Relaxed surfaces of NaBrAs4O6 (R3m)

Miller indices refer to the conventional cell with roughly a = 5.3 Å, c = 26.2 Å. A slab's termination, or an adsorbate's site, needn't be the most stable one. Unless it was free, the lattice is the bulk crystal's, which may come from another functional.

A (11-20) slab (16 As, 4 Br, 4 Na and 24 O atoms), relaxed in r2SCAN+rVV10 with the first 20 atoms held:
48
Lattice="9.1572 0 0 3.0524 8.7722 0 0 0 25.397" pbc="T T F"
Br 4.579 0.2 11.377
As 1.526 1.847 11.377
As 7.631 1.841 11.377
O 9.155 2.848 11.377
Na 4.579 3.868 11.377
O 3.076 5.923 11.377
As 4.579 6.95 11.377
As 10.683 6.865 11.377
O 2.29 2.848 12.7
O 6.869 2.848 12.697
O 5.33 5.923 12.678
O 9.908 5.923 12.719
Br 9.157 0.2 14.02
As 3.052 1.841 14.02
As 6.105 1.847 14.02
O 4.577 2.848 14.02
Na 9.157 3.868 14.02
O 7.655 5.923 14.02
As 6.105 6.865 14.02
As 9.157 6.95 14.02
O 9.368 5.33 7.587
O 6.389 4.455 8.071
As 6.471 2.773 8.444
As 9.294 6.752 8.414
As 5.945 6.179 8.462
O 4.658 2.612 8.821
Br 0.258 0.66 8.89
O 7.473 6.849 8.935
As 3.521 1.383 9.235
Na 9.751 3.851 9.178
O 2.562 2.648 10.109
O 5.302 5.871 10.133
O 9.909 5.99 10.076
O 6.837 2.937 10.189
O 2.259 2.937 15.208
O 7.141 2.648 15.288
O 9.881 5.871 15.264
O 5.331 5.99 15.321
As 8.099 1.383 16.162
Na 5.173 3.851 16.219
Br 4.837 0.66 16.507
O 2.895 6.849 16.462
O 9.237 2.612 16.576
As 10.524 6.179 16.935
As 1.893 2.773 16.953
As 4.715 6.752 16.983
O 1.81 4.455 17.326
O 4.789 5.33 17.81

A (11-20) slab (24 As, 6 Br, 6 Na and 36 O atoms), relaxed in r2SCAN+rVV10 with the first 28 atoms held:
72
Lattice="9.1572 0 0 3.0524 8.7722 0 0 0 30.6839" pbc="T T F"
O 2.29 2.848 12.7
O 6.869 2.848 12.697
O 5.33 5.923 12.678
O 9.908 5.923 12.719
Br 9.157 0.2 14.02
As 3.052 1.841 14.02
As 6.105 1.847 14.02
O 4.577 2.848 14.02
Na 9.157 3.868 14.02
O 7.655 5.923 14.02
As 6.105 6.865 14.02
As 9.157 6.95 14.02
O 2.29 2.848 15.34
O 6.869 2.848 15.344
O 9.908 5.923 15.321
O 5.33 5.923 15.363
Br 4.579 0.2 16.664
As 1.526 1.847 16.664
As 7.631 1.841 16.664
O 9.155 2.848 16.664
Na 4.579 3.868 16.664
O 3.076 5.923 16.664
As 4.579 6.95 16.664
As 10.683 6.865 16.664
O 2.29 2.848 17.987
O 6.869 2.848 17.984
O 5.33 5.923 17.965
O 9.908 5.923 18.006
O 9.268 5.091 7.643
O 6.206 4.503 7.915
As 9.261 6.566 8.375
As 6.321 2.889 8.503
As 5.915 6.202 8.483
O 7.485 6.699 9.026
Br 0.201 0.38 9.121
As 3.504 1.558 9.252
O 4.661 2.872 9.318
Na 9.576 3.737 9.358
O 7.173 3.217 10.059
O 5.251 5.736 10.115
O 9.927 5.901 10.065
O 2.351 2.536 10.161
Br 4.475 0.342 11.234
As 7.581 1.951 11.276
As 4.611 6.895 11.305
As 10.62 6.876 11.328
O 3.054 6.012 11.423
As 1.464 1.672 11.544
O 9.196 2.746 11.528
Na 4.327 3.951 11.684
Na 8.906 3.951 19
As 6.043 1.672 19.14
O 4.617 2.746 19.156
O 7.633 6.012 19.26
Br 9.054 0.342 19.45
As 3.002 1.951 19.408
As 6.041 6.876 19.356
As 9.19 6.895 19.378
O 6.93 2.536 20.523
O 2.595 3.217 20.625
O 9.83 5.736 20.569
O 5.349 5.901 20.619
Na 4.997 3.737 21.326
As 8.082 1.558 21.432
O 9.24 2.872 21.366
Br 4.779 0.38 21.563
O 2.906 6.699 21.658
As 1.742 2.889 22.181
As 10.494 6.202 22.201
As 4.682 6.566 22.309
O 1.627 4.503 22.769
O 4.69 5.091 23.04

A (11-23) slab (20 As, 5 Br, 5 Na and 30 O atoms), relaxed in r2SCAN+rVV10 with the first 22 atoms held:
60
Lattice="9.1572 0 0 -1.5262 9.1618 0 0 0 26.9752" pbc="T T F"
O 3.076 4.909 11.592
As 1.526 5.81 11.864
As 4.579 5.892 11.889
O 2.29 1.582 11.972
O 6.869 1.583 11.969
Br 7.631 7.828 12.472
O 5.33 4.533 12.838
As 3.052 0.237 12.945
As 6.105 0.243 12.947
O 0.751 4.521 12.878
O 4.577 1.201 13.236
Na 0 2.178 13.53
O 7.655 4.146 14.123
As 6.105 5.047 14.395
As 0 5.129 14.42
O 2.29 0.821 14.5
O 6.869 0.82 14.503
Br 3.052 7.065 15.003
O 0.751 3.771 15.369
O 5.33 3.759 15.409
As 0 8.642 15.478
As 6.105 8.636 15.476
Br 8.916 1.162 7.75
O 5.872 4.706 7.792
As 5.664 2.944 8.02
As 2.289 2.961 8.036
O 1.43 4.568 8.007
O 4.041 3.202 8.683
As 0.513 5.838 8.855
As 6.289 6.005 8.895
O 7.94 5.298 9.086
O 1.993 2.606 9.74
O 6.453 2.641 9.679
As 7.406 1.163 10.241
Br 2.975 8.471 10.226
As 1.329 1.123 10.411
O 0.727 5.128 10.484
O 5.576 5.316 10.461
O -0.208 1.957 10.878
Na 4.172 2.821 11.053
Na 7.729 4.089 11.126
O -0.021 0.409 15.843
Na 4.511 1.265 15.824
O 3.076 3.376 16.794
As 1.636 4.447 16.778
O 2.315 0.099 16.937
O 6.708 0.117 16.882
As 4.692 4.238 16.997
Br 7.656 5.978 17.534
O 5.557 2.842 17.733
O 0.6 3.508 18.027
Na 0.459 1.162 18.172
O 4.512 0.216 18.36
As 1.361 8.365 18.473
As 4.6 8.693 18.455
As -0.334 4.526 19.167
O 6.855 0.986 19.268
As 5.978 2.513 19.445
O 1.977 0.098 19.521
O 7.565 3.424 19.597

A (11-23) slab (28 As, 7 Br, 7 Na and 42 O atoms), relaxed in r2SCAN+rVV10 with the first 28 atoms held:
84
Lattice="9.1572 0 0 -1.5262 9.1618 0 0 0 32.0373" pbc="T T F"
As 3.052 0.237 12.945
As 6.105 0.243 12.947
O 4.577 1.201 13.236
Na 0 2.178 13.53
O 7.655 4.146 14.123
As 6.105 5.047 14.395
As 0 5.129 14.42
O 2.29 0.821 14.5
O 6.869 0.82 14.503
Br 3.052 7.065 15.003
O 0.751 3.771 15.369
O 5.33 3.759 15.409
As 0 8.642 15.478
As 6.105 8.636 15.476
O -0.002 0.439 15.767
Na 4.579 1.415 16.061
O 3.076 3.383 16.654
As 1.526 4.285 16.926
O 2.29 0.057 17.034
O 6.869 0.058 17.031
As 4.579 4.366 16.951
Br 7.631 6.303 17.534
O 0.751 2.996 17.94
O 5.33 3.008 17.9
As 1.526 7.873 18.007
As 4.579 7.879 18.009
O 3.051 8.838 18.298
Na 0 0.653 18.592
O 6.119 4.494 7.742
Br 8.888 1.215 7.834
As 5.708 2.804 8.138
As 2.459 3.081 8.215
O 1.82 4.768 8.195
As 6.59 5.865 8.729
O 4.152 3.284 8.9
O 8.251 5.203 8.936
As 0.745 5.993 8.891
O 6.554 2.623 9.746
O 1.961 2.724 9.878
Br 2.929 8.675 10.169
As 7.423 1.124 10.311
As 1.339 1.161 10.434
O 5.92 5.268 10.356
O 0.835 5.494 10.607
O -0.215 1.913 10.993
Na 8.041 4.141 11.081
Na 4.273 2.825 11.293
O 3.331 5.079 11.443
As 4.915 5.966 11.676
O 6.763 1.567 12.006
As 1.815 5.945 11.986
O 2.183 1.527 12.056
Br 7.689 7.705 12.637
O 5.457 4.609 12.797
O 0.846 4.62 12.923
O 7.668 2.651 19.274
As 6.113 3.586 19.391
As -0.013 3.692 19.398
O 0.695 8.487 19.517
O 5.475 8.476 19.473
Br 3.123 5.508 20.077
O 5.227 2.419 20.479
O 0.853 2.524 20.528
As 6.062 7.253 20.629
As 0.051 7.256 20.66
Na 4.425 0.082 20.913
O 7.614 8.15 21.005
As 1.633 3.282 21.929
O 5.025 8.037 21.875
O 3.077 2.207 22.015
O 0.912 8.028 21.996
As 4.706 3.044 22.066
Br 7.658 4.77 22.659
O 5.598 1.688 22.851
Na 0.44 0 23.214
O 0.578 2.324 23.176
As 4.632 7.523 23.543
As 1.394 7.219 23.636
O 3.02 8.228 23.582
O 5.446 8.985 24.236
As -0.339 3.345 24.312
As 6.012 1.297 24.541
O 0.429 8.158 24.584
O 7.539 2.275 24.78

A (10-17) slab (16 As, 4 Br, 4 Na and 24 O atoms), relaxed in r2SCAN+rVV10 with the first 24 atoms held:
48
Lattice="5.2869 0 0 -2.6435 13.8234 0 0 0 25.042" pbc="T T F"
O 2.643 4.589 10.345
O -1.32 13.53 10.316
O 1.32 13.53 10.316
As 2.643 6.384 10.601
As 0 12.301 10.61
Br 2.643 10.081 10.91
Na 2.643 2.124 10.981
As 0 7.618 11.504
As 2.643 13.485 11.574
O 0 1.478 11.77
O 1.301 6.386 11.821
O 3.986 6.386 11.821
O 1.32 3.245 13.221
O 3.967 3.245 13.221
O 0 8.128 13.251
As 0 2.017 13.516
As 0 9.923 13.507
Br 0 13.619 13.815
Na 0 5.662 13.886
As 2.643 11.157 14.41
As 2.643 3.2 14.48
O 2.643 5.016 14.676
O -1.342 9.925 14.726
O 1.342 9.925 14.726
O 0 1.001 7.469
O -1.385 9.98 7.65
O 1.385 9.98 7.65
As 0 2.637 7.674
As 2.643 8.878 8.205
Br 0 6.924 8.315
Na 2.643 12.87 8.257
As 2.643 4.007 8.61
As 0 9.965 8.823
O 1.353 2.843 8.947
O 3.934 2.843 8.947
O 0 11.781 8.891
O 2.643 11.817 16.079
O 1.343 6.691 16.181
O 3.944 6.691 16.181
As 2.643 13.604 16.156
As 2.643 5.518 16.434
Na 2.643 8.766 16.459
Br 0 2.974 16.63
O 0 8.629 17.445
O -1.285 13.688 17.362
O 1.285 13.688 17.362
As 0 6.981 17.488
As 2.643 1.002 17.583

A (10-17) slab (24 As, 6 Br, 6 Na and 36 O atoms), relaxed in r2SCAN+rVV10 with the first 24 atoms held:
72
Lattice="5.2869 0 0 -2.6435 13.8234 0 0 0 30.853" pbc="T T F"
O 1.32 3.245 13.221
O 3.967 3.245 13.221
O 0 8.128 13.251
As 0 2.017 13.516
As 0 9.923 13.507
Br 0 13.619 13.815
Na 0 5.662 13.886
As 2.643 11.157 14.41
As 2.643 3.2 14.48
O 2.643 5.016 14.676
O -1.342 9.925 14.726
O 1.342 9.925 14.726
O 1.323 6.784 16.127
O 3.964 6.784 16.127
O 2.643 11.666 16.156
As 2.643 5.555 16.422
As 2.643 13.462 16.413
Br 0 3.335 16.721
Na 2.643 9.201 16.792
As 2.643 0.872 17.315
As 0 6.739 17.385
O 0 8.555 17.581
O -1.301 13.463 17.632
O 1.301 13.463 17.632
O 0 1.047 7.482
O -1.372 10.135 7.487
O 1.372 10.135 7.487
As 0 2.691 7.586
As 2.643 8.992 7.959
Na 2.643 12.864 8.148
Br 0 7.022 8.298
As 2.643 4.121 8.517
As 0 10.109 8.671
O 0 11.94 8.803
O 1.353 2.96 8.855
O 3.934 2.96 8.855
O 2.643 4.675 10.278
O -1.328 13.608 10.31
O 1.328 13.608 10.31
Br 2.643 9.931 10.492
As 0 12.419 10.535
As 2.643 6.41 10.565
Na 2.643 2.291 10.832
As 0 7.616 11.495
As 2.643 13.545 11.549
O 0 1.487 11.792
O 1.305 6.425 11.793
O 3.982 6.425 11.793
O 2.643 1.407 19.045
O -1.34 10.247 19.052
O 1.34 10.247 19.052
As 2.644 3.188 19.292
As 0 9.072 19.308
Br 2.643 6.807 19.634
Na 0 12.968 20.004
As 0 4.408 20.129
As 2.643 10.173 20.301
O 1.293 3.205 20.481
O 3.994 3.205 20.481
O 2.643 11.927 20.597
O 0 5.075 21.814
As 0 6.849 21.897
O -1.345 13.667 22.012
O 1.345 13.667 22.012
Na 0 1.986 22.173
As 2.643 12.493 22.327
Br 0 10.101 22.431
O 1.357 6.949 23.115
O 3.93 6.949 23.115
O 2.643 1.852 23.158
As 2.643 0.212 23.31
As 2.643 8.084 23.308
